Relaxed structures from a DFT study of these cases:
- a single Mo adatom on W(110)
- a 2-atom Mo cluster on W(110)
- a 3-atom Mo cluster on W(110)
- a 4-atom Mo cluster on W(110)
- a 5-atom Mo cluster on W(110)
- a 6-atom Mo cluster on W(110)

They can include metastable forms and reference structures, such as a clean host or a free molecule. Learned potentials proposed many of the starting structures, and made any amorphous part.

A slab (Mo4W96, net moment 0.5 μB), relaxed in r2SCAN+rVV10 with the first 48 atoms held:
100
Lattice="10.9521 -7.7443 0 7.3014 10.3257 0 0 0 25.2" pbc="T T F"
W 7.301 -5.163 2
W 10.039 -5.163 2
W 3.651 -2.581 2
W 6.389 -2.581 2
W 9.127 -2.581 2
W 11.865 -2.581 2
W 0 0 2
W 2.738 0 2
W 5.476 0 2
W 8.214 0 2
W 10.952 0 2
W 13.69 0 2
W 1.825 2.581 2
W 4.563 2.581 2
W 7.301 2.581 2
W 10.039 2.581 2
W 12.778 2.581 2
W 15.516 2.581 2
W 3.651 5.163 2
W 6.389 5.163 2
W 9.127 5.163 2
W 11.865 5.163 2
W 5.476 7.744 2
W 8.214 7.744 2
W 9.127 -6.454 4.236
W 5.476 -3.872 4.236
W 8.214 -3.872 4.236
W 10.952 -3.872 4.236
W 1.825 -1.291 4.236
W 4.563 -1.291 4.236
W 7.301 -1.291 4.236
W 10.039 -1.291 4.236
W 12.778 -1.291 4.236
W 0.913 1.291 4.236
W 3.651 1.291 4.236
W 6.389 1.291 4.236
W 9.127 1.291 4.236
W 11.865 1.291 4.236
W 14.603 1.291 4.236
W 2.738 3.872 4.236
W 5.476 3.872 4.236
W 8.214 3.872 4.236
W 10.952 3.872 4.236
W 13.69 3.872 4.236
W 4.563 6.454 4.236
W 7.301 6.454 4.236
W 10.039 6.454 4.236
W 6.389 9.035 4.236
W 10.04 -5.186 6.449
W 11.887 -2.575 6.449
W 12.769 -5.157 6.478
W 3.655 -2.582 6.484
W 6.393 -2.581 6.483
W 9.13 -2.584 6.485
W 2.724 -0.003 6.482
W 5.481 -0.004 6.484
W 8.215 -0.005 6.483
W 10.947 0.007 6.482
W 13.691 0.012 6.476
W 4.562 2.596 6.482
W 7.304 2.578 6.484
W 10.035 2.582 6.48
W 12.769 2.587 6.483
W 15.504 2.577 6.476
W 3.668 5.18 6.466
W 6.394 5.16 6.485
W 9.127 5.163 6.48
W 11.863 5.167 6.48
W 14.594 5.166 6.482
W 5.481 7.741 6.492
W 8.218 7.74 6.485
W 7.291 10.304 6.466
W 5.478 -3.871 8.645
W 7.321 -1.304 8.644
W 12.789 -1.222 8.621
W 9.127 1.289 8.645
W 14.599 1.294 8.637
W 16.368 3.839 8.621
W 8.215 3.868 8.646
W 10.945 3.877 8.645
W 4.564 6.44 8.646
W 7.309 6.448 8.639
W 10.044 6.454 8.646
W 6.402 9.039 8.646
W 8.199 -3.892 8.688
W 10.916 -3.846 8.653
W 1.85 -1.302 8.659
W 4.578 -1.302 8.664
W 10.053 -1.27 8.688
W 3.719 1.242 8.65
W 6.404 1.281 8.664
W 11.85 1.313 8.66
W 5.495 3.853 8.659
W 13.664 3.879 8.66
W 0.936 1.275 8.766
W 2.761 3.856 8.766
Mo 10.445 -5.349 10.624
Mo 12.176 -2.902 10.624
Mo 2.41 2.168 10.746
Mo 11.946 -4.575 12.269

A slab (Mo4W96), relaxed in RPBE with the first 48 atoms held:
100
Lattice="11.0765 -7.8323 0 7.3843 10.443 0 0 0 25.4863" pbc="T T F"
W 7.384 -5.222 2.023
W 10.153 -5.222 2.023
W 3.692 -2.61 2.023
W 6.462 -2.61 2.023
W 9.231 -2.61 2.023
W 12 -2.61 2.023
W 0 0 2.023
W 2.769 0 2.023
W 5.538 0 2.023
W 8.307 0 2.023
W 11.076 0 2.023
W 13.846 0 2.023
W 1.846 2.61 2.023
W 4.615 2.61 2.023
W 7.384 2.61 2.023
W 10.153 2.61 2.023
W 12.923 2.61 2.023
W 15.692 2.61 2.023
W 3.693 5.222 2.023
W 6.462 5.222 2.023
W 9.231 5.222 2.023
W 12 5.222 2.023
W 5.538 7.832 2.023
W 8.307 7.832 2.023
W 9.231 -6.527 4.284
W 5.538 -3.916 4.284
W 8.307 -3.916 4.284
W 11.076 -3.916 4.284
W 1.846 -1.306 4.284
W 4.615 -1.306 4.284
W 7.384 -1.306 4.284
W 10.153 -1.306 4.284
W 12.923 -1.306 4.284
W 0.923 1.306 4.284
W 3.692 1.306 4.284
W 6.462 1.306 4.284
W 9.231 1.306 4.284
W 12 1.306 4.284
W 14.769 1.306 4.284
W 2.769 3.916 4.284
W 5.538 3.916 4.284
W 8.307 3.916 4.284
W 11.076 3.916 4.284
W 13.846 3.916 4.284
W 4.615 6.527 4.284
W 7.384 6.527 4.284
W 10.153 6.527 4.284
W 6.462 9.138 4.284
W 10.14 -5.235 6.546
W 6.453 -2.628 6.546
W 9.22 -2.626 6.528
W 11.087 0.015 6.527
W 13.854 0.018 6.546
W 10.167 2.624 6.546
W 12.935 2.628 6.539
W 14.756 5.204 6.539
W 12.918 -5.221 6.563
W 12 -2.611 6.558
W 14.767 -2.606 6.563
W 2.771 0.002 6.554
W 5.54 -0.005 6.563
W 8.307 0 6.558
W 4.615 2.611 6.569
W 7.389 2.611 6.563
W 15.702 2.604 6.556
W 6.46 5.22 6.554
W 9.227 5.226 6.553
W 11.99 5.229 6.556
W 5.543 7.831 6.554
W 8.307 7.832 6.552
W 11.072 7.834 6.554
W 7.388 10.439 6.554
W 9.25 -6.528 8.726
W 5.531 -3.898 8.726
W 1.847 -1.304 8.732
W 4.619 -1.295 8.74
W 10.153 -1.305 8.735
W 0.931 1.312 8.74
W 3.695 1.31 8.749
W 14.776 1.287 8.726
W 5.535 3.912 8.749
W 8.299 3.91 8.74
W 11.057 3.917 8.726
W 13.846 3.916 8.699
W 4.612 6.517 8.74
W 7.383 6.526 8.732
W 10.143 6.534 8.738
W 6.472 9.13 8.738
W 8.314 -3.907 8.759
W 11.085 -3.928 8.822
W 7.37 -1.301 8.822
W 12.936 -1.31 8.822
W 6.45 1.313 8.789
W 9.222 1.317 8.822
W 11.993 1.296 8.759
W 2.781 3.908 8.789
Mo 9.283 -2.537 10.822
Mo 11.024 -0.074 10.822
Mo 11.852 -2.507 10.856
Mo 8.455 -0.104 10.856

A slab (Mo4W96), relaxed in PBEsol with the first 48 atoms held:
100
Lattice="10.9275 -7.7269 0 7.285 10.3025 0 0 0 25.1433" pbc="T T F"
W 7.285 -5.151 1.995
W 10.017 -5.151 1.995
W 3.643 -2.575 1.995
W 6.375 -2.575 1.995
W 9.106 -2.575 1.995
W 11.838 -2.575 1.995
W 0 0 1.995
W 2.732 0 1.995
W 5.464 0 1.995
W 8.195 0 1.995
W 10.927 0 1.995
W 13.659 0 1.995
W 1.821 2.575 1.995
W 4.553 2.575 1.995
W 7.285 2.575 1.995
W 10.017 2.575 1.995
W 12.749 2.575 1.995
W 15.481 2.575 1.995
W 3.643 5.151 1.995
W 6.375 5.151 1.995
W 9.106 5.151 1.995
W 11.838 5.151 1.995
W 5.464 7.727 1.995
W 8.195 7.727 1.995
W 9.106 -6.439 4.227
W 5.464 -3.863 4.227
W 8.195 -3.863 4.227
W 10.927 -3.863 4.227
W 1.821 -1.288 4.227
W 4.553 -1.288 4.227
W 7.285 -1.288 4.227
W 10.017 -1.288 4.227
W 12.749 -1.288 4.227
W 0.911 1.288 4.227
W 3.643 1.288 4.227
W 6.375 1.288 4.227
W 9.106 1.288 4.227
W 11.838 1.288 4.227
W 14.57 1.288 4.227
W 2.732 3.863 4.227
W 5.464 3.863 4.227
W 8.195 3.863 4.227
W 10.927 3.863 4.227
W 13.659 3.863 4.227
W 4.553 6.439 4.227
W 7.285 6.44 4.227
W 10.017 6.44 4.227
W 6.375 9.015 4.227
W 9.096 -2.59 6.434
W 10.938 0.014 6.434
W 10.005 -5.164 6.455
W 12.745 -5.152 6.471
W 3.638 -2.574 6.462
W 6.366 -2.591 6.455
W 11.841 -2.577 6.464
W 14.569 -2.572 6.471
W 0.003 -0.003 6.462
W 2.733 0.002 6.463
W 5.464 -0.003 6.471
W 8.193 0.002 6.464
W 13.667 0.015 6.455
W 4.553 2.576 6.479
W 7.288 2.576 6.471
W 10.028 2.588 6.455
W 12.76 2.592 6.451
W 15.49 2.569 6.465
W 6.373 5.149 6.463
W 14.558 5.135 6.451
W 9.103 5.155 6.462
W 11.828 5.158 6.465
W 5.468 7.725 6.462
W 8.195 7.727 6.459
W 9.126 -6.442 8.61
W 8.199 -3.859 8.638
W 5.454 -3.846 8.61
W 4.554 -1.279 8.624
W 10.017 -1.288 8.604
W 0.919 1.292 8.624
W 3.644 1.29 8.634
W 11.835 1.283 8.638
W 14.579 1.271 8.61
W 5.462 3.861 8.634
W 8.187 3.859 8.624
W 10.908 3.867 8.61
W 13.659 3.864 8.587
W 4.552 6.43 8.624
W 7.286 6.44 8.613
W 10.007 6.446 8.621
W 6.384 9.008 8.621
W 9.105 9.014 8.613
W 10.935 -3.878 8.696
W 7.268 -1.285 8.696
W 12.765 -1.29 8.696
W 6.361 1.297 8.669
W 9.098 1.303 8.696
W 2.745 3.854 8.669
Mo 9.16 -2.499 10.663
Mo 11.688 -2.47 10.698
Mo 8.346 -0.106 10.698
Mo 10.874 -0.077 10.663

A slab (Mo4W96), relaxed in RPBE with the first 48 atoms held:
100
Lattice="11.0765 -7.8323 0 7.3843 10.443 0 0 0 25.4863" pbc="T T F"
W 7.384 -5.222 2.023
W 10.153 -5.222 2.023
W 3.692 -2.61 2.023
W 6.462 -2.61 2.023
W 9.231 -2.61 2.023
W 12 -2.61 2.023
W 0 0 2.023
W 2.769 0 2.023
W 5.538 0 2.023
W 8.307 0 2.023
W 11.076 0 2.023
W 13.846 0 2.023
W 1.846 2.61 2.023
W 4.615 2.61 2.023
W 7.384 2.61 2.023
W 10.153 2.61 2.023
W 12.923 2.61 2.023
W 15.692 2.61 2.023
W 3.693 5.222 2.023
W 6.462 5.222 2.023
W 9.231 5.222 2.023
W 12 5.222 2.023
W 5.538 7.832 2.023
W 8.307 7.832 2.023
W 9.231 -6.527 4.284
W 5.538 -3.916 4.284
W 8.307 -3.916 4.284
W 11.076 -3.916 4.284
W 1.846 -1.306 4.284
W 4.615 -1.306 4.284
W 7.384 -1.306 4.284
W 10.153 -1.306 4.284
W 12.923 -1.306 4.284
W 0.923 1.306 4.284
W 3.692 1.306 4.284
W 6.462 1.306 4.284
W 9.231 1.306 4.284
W 12 1.306 4.284
W 14.769 1.306 4.284
W 2.769 3.916 4.284
W 5.538 3.916 4.284
W 8.307 3.916 4.284
W 11.076 3.916 4.284
W 13.846 3.916 4.284
W 4.615 6.527 4.284
W 7.384 6.527 4.284
W 10.153 6.527 4.284
W 6.462 9.138 4.284
W 10.155 -5.247 6.524
W 12.025 -2.604 6.524
W 13.847 0.012 6.546
W 15.681 2.605 6.546
W 3.708 5.239 6.54
W 7.373 10.422 6.54
W 12.911 -5.213 6.559
W 3.697 -2.611 6.555
W 6.466 -2.61 6.556
W 9.234 -2.613 6.559
W 2.752 -0.001 6.556
W 5.543 -0.003 6.557
W 8.308 -0.005 6.555
W 11.072 0.006 6.555
W 4.611 2.628 6.556
W 7.386 2.606 6.555
W 10.149 2.611 6.553
W 12.915 2.617 6.554
W 6.467 5.218 6.557
W 9.231 5.221 6.551
W 11.998 5.225 6.553
W 14.761 5.224 6.555
W 5.544 7.828 6.563
W 8.312 7.828 6.557
W 1.869 -1.319 8.748
W 7.403 -1.319 8.735
W 12.937 -1.235 8.717
W 3.761 1.257 8.742
W 9.233 1.305 8.737
W 11.987 1.33 8.75
W 14.765 1.308 8.723
W 5.559 3.899 8.748
W 8.31 3.913 8.736
W 11.07 3.921 8.738
W 13.818 3.92 8.75
W 16.553 3.879 8.717
W 4.618 6.511 8.733
W 7.394 6.52 8.73
W 10.157 6.526 8.736
W 12.924 6.524 8.737
W 6.477 9.14 8.733
W 8.286 -3.939 8.777
W 11.032 -3.885 8.751
W 4.628 -1.318 8.752
W 10.168 -1.277 8.777
W 6.478 1.297 8.752
W 0.949 1.295 8.883
W 2.788 3.895 8.883
Mo 10.573 -5.395 10.749
Mo 12.303 -2.949 10.749
Mo 2.434 2.195 10.89
Mo 12.077 -4.625 12.434

A slab (Mo4W96), relaxed in PBEsol with the first 48 atoms held:
100
Lattice="10.9275 -7.7269 0 7.285 10.3025 0 0 0 25.1433" pbc="T T F"
W 7.285 -5.151 1.995
W 10.017 -5.151 1.995
W 3.643 -2.575 1.995
W 6.375 -2.575 1.995
W 9.106 -2.575 1.995
W 11.838 -2.575 1.995
W 0 0 1.995
W 2.732 0 1.995
W 5.464 0 1.995
W 8.195 0 1.995
W 10.927 0 1.995
W 13.659 0 1.995
W 1.821 2.575 1.995
W 4.553 2.575 1.995
W 7.285 2.575 1.995
W 10.017 2.575 1.995
W 12.749 2.575 1.995
W 15.481 2.575 1.995
W 3.643 5.151 1.995
W 6.375 5.151 1.995
W 9.106 5.151 1.995
W 11.838 5.151 1.995
W 5.464 7.727 1.995
W 8.195 7.727 1.995
W 9.106 -6.439 4.227
W 5.464 -3.863 4.227
W 8.195 -3.863 4.227
W 10.927 -3.863 4.227
W 1.821 -1.288 4.227
W 4.553 -1.288 4.227
W 7.285 -1.288 4.227
W 10.017 -1.288 4.227
W 12.749 -1.288 4.227
W 0.911 1.288 4.227
W 3.643 1.288 4.227
W 6.375 1.288 4.227
W 9.106 1.288 4.227
W 11.838 1.288 4.227
W 14.57 1.288 4.227
W 2.732 3.863 4.227
W 5.464 3.863 4.227
W 8.195 3.863 4.227
W 10.927 3.863 4.227
W 13.659 3.863 4.227
W 4.553 6.439 4.227
W 7.285 6.44 4.227
W 10.017 6.44 4.227
W 6.375 9.015 4.227
W 10.018 -5.175 6.432
W 11.861 -2.568 6.432
W 12.74 -5.145 6.463
W 3.648 -2.575 6.464
W 6.378 -2.575 6.464
W 9.107 -2.576 6.466
W 2.717 -0.002 6.463
W 5.469 -0.004 6.466
W 8.196 -0.004 6.464
W 10.922 0.007 6.465
W 13.661 0.011 6.456
W 4.55 2.59 6.464
W 7.286 2.57 6.464
W 10.013 2.576 6.461
W 12.741 2.581 6.463
W 15.47 2.571 6.456
W 6.379 5.148 6.466
W 3.657 5.168 6.45
W 9.106 5.151 6.459
W 11.836 5.155 6.461
W 14.562 5.154 6.464
W 5.469 7.723 6.473
W 8.201 7.723 6.466
W 7.275 10.283 6.45
W 10.885 -3.833 8.614
W 1.844 -1.302 8.631
W 4.568 -1.304 8.636
W 7.303 -1.3 8.619
W 12.759 -1.22 8.603
W 3.714 1.237 8.624
W 6.394 1.279 8.636
W 9.109 1.289 8.621
W 11.824 1.313 8.632
W 14.566 1.29 8.607
W 5.485 3.847 8.631
W 16.331 3.831 8.603
W 8.199 3.863 8.617
W 10.921 3.868 8.619
W 13.631 3.868 8.632
W 4.557 6.424 8.618
W 7.293 6.433 8.616
W 10.019 6.436 8.617
W 12.749 6.436 8.621
W 6.39 9.016 8.618
W 8.173 -3.885 8.66
W 10.03 -1.26 8.66
W 0.935 1.276 8.749
W 2.751 3.844 8.749
Mo 10.421 -5.321 10.587
Mo 12.134 -2.898 10.586
Mo 2.399 2.167 10.717
Mo 11.906 -4.554 12.234

A slab (Mo5W96), relaxed in r2SCAN+rVV10 with the first 48 atoms held:
101
Lattice="10.9521 -7.7443 0 7.3014 10.3257 0 0 0 25.2" pbc="T T F"
W 7.301 -5.163 2
W 10.039 -5.163 2
W 3.651 -2.581 2
W 6.389 -2.581 2
W 9.127 -2.581 2
W 11.865 -2.581 2
W 0 0 2
W 2.738 0 2
W 5.476 0 2
W 8.214 0 2
W 10.952 0 2
W 13.69 0 2
W 1.825 2.581 2
W 4.563 2.581 2
W 7.301 2.581 2
W 10.039 2.581 2
W 12.778 2.581 2
W 15.516 2.581 2
W 3.651 5.163 2
W 6.389 5.163 2
W 9.127 5.163 2
W 11.865 5.163 2
W 5.476 7.744 2
W 8.214 7.744 2
W 9.127 -6.454 4.236
W 5.476 -3.872 4.236
W 8.214 -3.872 4.236
W 10.952 -3.872 4.236
W 1.825 -1.291 4.236
W 4.563 -1.291 4.236
W 7.301 -1.291 4.236
W 10.039 -1.291 4.236
W 12.778 -1.291 4.236
W 0.913 1.291 4.236
W 3.651 1.291 4.236
W 6.389 1.291 4.236
W 9.127 1.291 4.236
W 11.865 1.291 4.236
W 14.603 1.291 4.236
W 2.738 3.872 4.236
W 5.476 3.872 4.236
W 8.214 3.872 4.236
W 10.952 3.872 4.236
W 13.69 3.872 4.236
W 4.563 6.454 4.236
W 7.301 6.454 4.236
W 10.039 6.454 4.236
W 6.389 9.035 4.236
W 7.303 -5.165 6.488
W 10.037 -5.161 6.489
W 12.773 -5.159 6.484
W 3.648 -2.577 6.477
W 6.396 -2.57 6.46
W 9.133 -2.568 6.474
W 11.868 -2.58 6.479
W 14.596 -2.58 6.481
W 0.004 0.004 6.501
W 2.759 0.015 6.467
W 5.496 0.013 6.469
W 8.23 0.013 6.469
W 10.963 -0.006 6.484
W 13.695 -0.002 6.482
W 4.56 2.586 6.482
W 7.298 2.581 6.483
W 10.032 2.567 6.47
W 12.768 2.569 6.48
W 15.519 2.577 6.499
W 9.108 5.142 6.472
W 6.371 5.15 6.46
W 11.853 5.151 6.46
W 5.478 7.737 6.49
W 8.211 7.745 6.479
W 10.944 -3.883 8.644
W 13.685 -3.869 8.643
W 10.045 -1.309 8.635
W 12.784 -1.291 8.645
W 15.513 -1.279 8.643
W 3.644 1.289 8.625
W 6.374 1.281 8.633
W 9.133 1.282 8.614
W 11.89 1.29 8.639
W 5.466 3.89 8.626
W 8.207 3.859 8.639
W 11.842 -6.446 8.667
W 8.221 -3.875 8.732
W 1.823 -1.257 8.709
W 4.559 -1.286 8.719
W 7.307 -1.294 8.665
W 14.624 1.3 8.66
W 10.959 3.877 8.669
W 13.693 3.866 8.737
W 16.43 3.86 8.706
W 7.315 6.449 8.684
W 10.015 6.437 8.731
W 12.765 6.458 8.653
W 6.403 9.036 8.757
Mo 8.18 7.801 10.587
Mo 6.375 -2.669 10.706
Mo 11.888 5.238 10.713
Mo 10.972 7.665 10.711
Mo 7.139 -5.034 10.756

A slab (Mo5W96), relaxed in r2SCAN+rVV10 with the first 48 atoms held:
101
Lattice="10.9521 -7.7443 0 7.3014 10.3257 0 0 0 25.2" pbc="T T F"
W 7.301 -5.163 2
W 10.039 -5.163 2
W 3.651 -2.581 2
W 6.389 -2.581 2
W 9.127 -2.581 2
W 11.865 -2.581 2
W 0 0 2
W 2.738 0 2
W 5.476 0 2
W 8.214 0 2
W 10.952 0 2
W 13.69 0 2
W 1.825 2.581 2
W 4.563 2.581 2
W 7.301 2.581 2
W 10.039 2.581 2
W 12.778 2.581 2
W 15.516 2.581 2
W 3.651 5.163 2
W 6.389 5.163 2
W 9.127 5.163 2
W 11.865 5.163 2
W 5.476 7.744 2
W 8.214 7.744 2
W 9.127 -6.454 4.236
W 5.476 -3.872 4.236
W 8.214 -3.872 4.236
W 10.952 -3.872 4.236
W 1.825 -1.291 4.236
W 4.563 -1.291 4.236
W 7.301 -1.291 4.236
W 10.039 -1.291 4.236
W 12.778 -1.291 4.236
W 0.913 1.291 4.236
W 3.651 1.291 4.236
W 6.389 1.291 4.236
W 9.127 1.291 4.236
W 11.865 1.291 4.236
W 14.603 1.291 4.236
W 2.738 3.872 4.236
W 5.476 3.872 4.236
W 8.214 3.872 4.236
W 10.952 3.872 4.236
W 13.69 3.872 4.236
W 4.563 6.454 4.236
W 7.301 6.454 4.236
W 10.039 6.454 4.236
W 6.389 9.035 4.236
W 2.721 -0.024 6.44
W 8.231 7.768 6.44
W 10.934 -7.732 6.478
W 7.301 -5.163 6.478
W 10.032 -5.157 6.48
W 12.762 -5.171 6.461
W 3.668 -2.594 6.477
W 6.397 -2.587 6.481
W 9.132 -2.574 6.485
W 11.871 -2.589 6.496
W 5.474 -0.017 6.461
W 8.205 0.003 6.496
W 10.952 0 6.511
W 13.699 -0.003 6.496
W 16.43 0.017 6.461
W 4.563 2.58 6.461
W 7.293 2.587 6.508
W 10.034 2.589 6.496
W 12.772 2.574 6.485
W 15.507 2.587 6.481
W 3.659 5.157 6.509
W 6.389 5.164 6.461
W 9.142 5.171 6.461
W 11.873 5.157 6.48
W 3.603 1.223 8.546
W 7.349 6.52 8.546
W 9.112 -6.443 8.641
W 11.837 -6.445 8.627
W 5.491 -3.883 8.641
W 8.222 -3.861 8.641
W 1.825 -1.291 8.599
W 4.58 -1.314 8.627
W 17.324 1.315 8.627
W 13.682 3.861 8.641
W 10.067 6.445 8.627
W 10.952 -3.852 8.657
W 7.32 -1.285 8.657
W 10.05 -1.276 8.674
W 12.798 -1.305 8.747
W 6.369 1.269 8.747
W 9.106 1.305 8.747
W 11.854 1.276 8.674
W 14.584 1.285 8.657
W 2.724 3.846 8.747
W 8.228 3.898 8.747
W 10.953 3.853 8.657
W 4.583 6.476 8.747
W 5.476 3.872 8.839
Mo 4.34 2.264 10.636
Mo 6.614 5.481 10.636
Mo 14.564 -2.552 10.714
Mo 7.342 2.554 10.713
Mo 5.476 3.873 11.855

A slab (Mo5W96, net moment 0.3 μB), relaxed in r2SCAN+rVV10 with the first 48 atoms held:
101
Lattice="10.9521 -7.7443 0 7.3014 10.3257 0 0 0 25.2" pbc="T T F"
W 7.301 -5.163 2
W 10.039 -5.163 2
W 3.651 -2.581 2
W 6.389 -2.581 2
W 9.127 -2.581 2
W 11.865 -2.581 2
W 0 0 2
W 2.738 0 2
W 5.476 0 2
W 8.214 0 2
W 10.952 0 2
W 13.69 0 2
W 1.825 2.581 2
W 4.563 2.581 2
W 7.301 2.581 2
W 10.039 2.581 2
W 12.778 2.581 2
W 15.516 2.581 2
W 3.651 5.163 2
W 6.389 5.163 2
W 9.127 5.163 2
W 11.865 5.163 2
W 5.476 7.744 2
W 8.214 7.744 2
W 9.127 -6.454 4.236
W 5.476 -3.872 4.236
W 8.214 -3.872 4.236
W 10.952 -3.872 4.236
W 1.825 -1.291 4.236
W 4.563 -1.291 4.236
W 7.301 -1.291 4.236
W 10.039 -1.291 4.236
W 12.778 -1.291 4.236
W 0.913 1.291 4.236
W 3.651 1.291 4.236
W 6.389 1.291 4.236
W 9.127 1.291 4.236
W 11.865 1.291 4.236
W 14.603 1.291 4.236
W 2.738 3.872 4.236
W 5.476 3.872 4.236
W 8.214 3.872 4.236
W 10.952 3.872 4.236
W 13.69 3.872 4.236
W 4.563 6.454 4.236
W 7.301 6.454 4.236
W 10.039 6.454 4.236
W 6.389 9.035 4.236
W 11.848 -2.602 6.447
W 13.704 0.023 6.448
W 7.292 -5.156 6.486
W 10.03 -5.173 6.472
W 3.651 -2.582 6.479
W 6.383 -2.578 6.483
W 9.109 -2.593 6.467
W 0.008 -0.005 6.485
W 2.744 -0.004 6.483
W 5.48 0.003 6.485
W 8.22 -0.005 6.495
W 10.952 0 6.484
W 1.817 2.561 6.462
W 4.549 2.578 6.485
W 7.301 2.582 6.497
W 10.047 2.577 6.495
W 12.783 2.601 6.467
W 15.522 2.594 6.472
W 3.657 5.158 6.478
W 6.387 5.178 6.485
W 9.125 5.158 6.485
W 11.859 5.167 6.483
W 8.22 7.741 6.484
W 5.493 7.759 6.462
W 9.129 -6.455 8.624
W 5.464 -3.864 8.645
W 8.199 -3.856 8.64
W 10.915 -3.923 8.618
W 1.838 -1.3 8.642
W 4.57 -1.281 8.642
W 12.795 -1.303 8.608
W 0.931 1.273 8.64
W 14.639 1.343 8.618
W 13.67 3.881 8.64
W 10.033 6.444 8.642
W 6.411 9.024 8.64
W 13.675 -3.89 8.734
W 7.301 -1.274 8.652
W 15.527 -1.27 8.734
W 3.667 1.305 8.66
W 6.404 1.296 8.666
W 9.139 1.282 8.714
W 5.491 3.862 8.695
W 8.214 3.856 8.666
W 10.937 3.867 8.652
W 7.293 6.434 8.66
W 10.046 -1.29 8.75
W 11.866 1.285 8.75
Mo 12.006 -2.535 10.674
Mo 11.036 -0.059 10.735
Mo 13.693 -0.148 10.674
Mo 3.973 4.935 10.754
Mo 13.457 -1.772 12.363

A slab (Mo5W96), relaxed in RPBE with the first 48 atoms held:
101
Lattice="11.0765 -7.8323 0 7.3843 10.443 0 0 0 25.4863" pbc="T T F"
W 7.384 -5.222 2.023
W 10.153 -5.222 2.023
W 3.692 -2.61 2.023
W 6.462 -2.61 2.023
W 9.231 -2.61 2.023
W 12 -2.61 2.023
W 0 0 2.023
W 2.769 0 2.023
W 5.538 0 2.023
W 8.307 0 2.023
W 11.076 0 2.023
W 13.846 0 2.023
W 1.846 2.61 2.023
W 4.615 2.61 2.023
W 7.384 2.61 2.023
W 10.153 2.61 2.023
W 12.923 2.61 2.023
W 15.692 2.61 2.023
W 3.693 5.222 2.023
W 6.462 5.222 2.023
W 9.231 5.222 2.023
W 12 5.222 2.023
W 5.538 7.832 2.023
W 8.307 7.832 2.023
W 9.231 -6.527 4.284
W 5.538 -3.916 4.284
W 8.307 -3.916 4.284
W 11.076 -3.916 4.284
W 1.846 -1.306 4.284
W 4.615 -1.306 4.284
W 7.384 -1.306 4.284
W 10.153 -1.306 4.284
W 12.923 -1.306 4.284
W 0.923 1.306 4.284
W 3.692 1.306 4.284
W 6.462 1.306 4.284
W 9.231 1.306 4.284
W 12 1.306 4.284
W 14.769 1.306 4.284
W 2.769 3.916 4.284
W 5.538 3.916 4.284
W 8.307 3.916 4.284
W 11.076 3.916 4.284
W 13.846 3.916 4.284
W 4.615 6.527 4.284
W 7.384 6.527 4.284
W 10.153 6.527 4.284
W 6.462 9.138 4.284
W 6.468 -2.598 6.532
W 9.235 -2.597 6.546
W 2.792 0.013 6.54
W 5.559 0.012 6.541
W 8.324 0.014 6.54
W 10.145 2.595 6.541
W 6.443 5.209 6.531
W 9.211 5.199 6.544
W 11.986 5.208 6.532
W 7.384 -5.222 6.563
W 10.148 -5.22 6.563
W 12.917 -5.219 6.556
W 3.69 -2.608 6.553
W 12.002 -2.61 6.551
W 14.762 -2.609 6.553
W 0.004 0.003 6.576
W 11.088 -0.007 6.557
W 13.851 0 6.555
W 4.611 2.615 6.556
W 7.38 2.611 6.555
W 12.912 2.599 6.552
W 15.695 2.608 6.573
W 5.542 7.827 6.564
W 8.306 7.832 6.556
W 11.069 -3.921 8.734
W 13.841 -3.911 8.733
W 10.16 -1.322 8.724
W 12.93 -1.307 8.735
W 15.687 -1.297 8.733
W 3.689 1.306 8.715
W 6.447 1.296 8.722
W 9.238 1.296 8.703
W 12.023 1.303 8.729
W 14.789 1.313 8.749
W 5.528 3.934 8.716
W 8.299 3.9 8.724
W 11.98 -6.514 8.755
W 8.317 -3.916 8.829
W 1.841 -1.271 8.813
W 4.61 -1.298 8.815
W 7.389 -1.308 8.762
W 11.083 3.92 8.767
W 13.847 3.908 8.834
W 16.62 3.904 8.795
W 7.399 6.525 8.785
W 10.126 6.502 8.826
W 12.91 6.532 8.751
W 6.473 9.142 8.846
Mo 8.3 7.874 10.708
Mo 6.445 -2.696 10.824
Mo 12.027 5.294 10.833
Mo 11.096 7.744 10.82
Mo 7.205 -5.078 10.876
